Relaxed crystal structures

Ba(OH)2·H2O (Cm), relaxed in r2SCAN+rVV10:
{"group": "Cm", "cell": {"a": 7.502, "b": 4.338, "c": 6.04, "beta": 116.22}, "sites": [["Ba", "2a", 0, 0, 0], ["O", "2a", 0.3867, 0, 0.1443], ["O", "2a", 0.5861, 0, 0.7166], ["O", "2a", 0.1693, 0, 0.5245], ["H", "2a", 0.4541, 0, 0.3226], ["H", "2a", 0.441, 0, 0.6375], ["H", "4b", 0.1322, 0.1865, 0.5936]]}

Ba(OH)2·H2O (Pm), relaxed in r2SCAN+rVV10:
{"group": "Pm", "cell": {"a": 3.932, "b": 3.864, "c": 5.966, "beta": 114.88}, "sites": [["Ba", "1a", 0, 0, 0], ["O", "1b", 0.572, 0.5, 0.1054], ["O", "1b", 0.8866, 0.5, 0.6522], ["O", "1a", 0.2389, 0, 0.544], ["H", "1b", 0.7061, 0.5, 0.2839], ["H", "1b", 0.6174, 0.5, 0.5656], ["H", "2c", 0.0956, 0.2017, 0.568]]}

Ba(OH)2·H2O (Cm), relaxed in r2SCAN+rVV10:
{"group": "Cm", "cell": {"a": 10.926, "b": 4.006, "c": 3.82, "beta": 98.21}, "sites": [["Ba", "2a", 0, 0, 0], ["O", "2a", 0.545, 0, 0.5247], ["O", "2a", 0.2498, 0, 0.0465], ["O", "2a", 0.8133, 0, 0.4416], ["H", "2a", 0.6349, 0, 0.5645], ["H", "2a", 0.2629, 0, 0.8025], ["H", "4b", 0.2858, 0.3011, 0.2834]]}

Ba(OH)2·H2O (Cm), relaxed in r2SCAN+rVV10:
{"group": "Cm", "cell": {"a": 10.731, "b": 4.329, "c": 3.581, "beta": 102.69}, "sites": [["Ba", "2a", 0, 0, 0], ["O", "2a", 0.5289, 0, 0.5429], ["O", "2a", 0.8018, 0, 1.3768], ["O", "2a", 0.2233, 0, 0.6589], ["H", "2a", 0.6196, 0, 0.5516], ["H", "2a", 0.7443, 0, 0.1285], ["H", "4b", 0.2599, 0.1832, 0.5487]]}

Ba(OH)2·H2O (Pm), relaxed in r2SCAN:
{"group": "Pm", "cell": {"a": 3.969, "b": 3.874, "c": 6.006, "beta": 114.15}, "sites": [["Ba", "1a", 0, 0, 0], ["O", "1b", 0.5704, 0.5, 0.1053], ["O", "1b", 0.8908, 0.5, 0.6556], ["O", "1a", 0.2345, 0, 0.5391], ["H", "1b", 0.6999, 0.5, 0.2814], ["H", "1b", 0.6261, 0.5, 0.5704], ["H", "2c", 0.096, 0.2009, 0.5664]]}
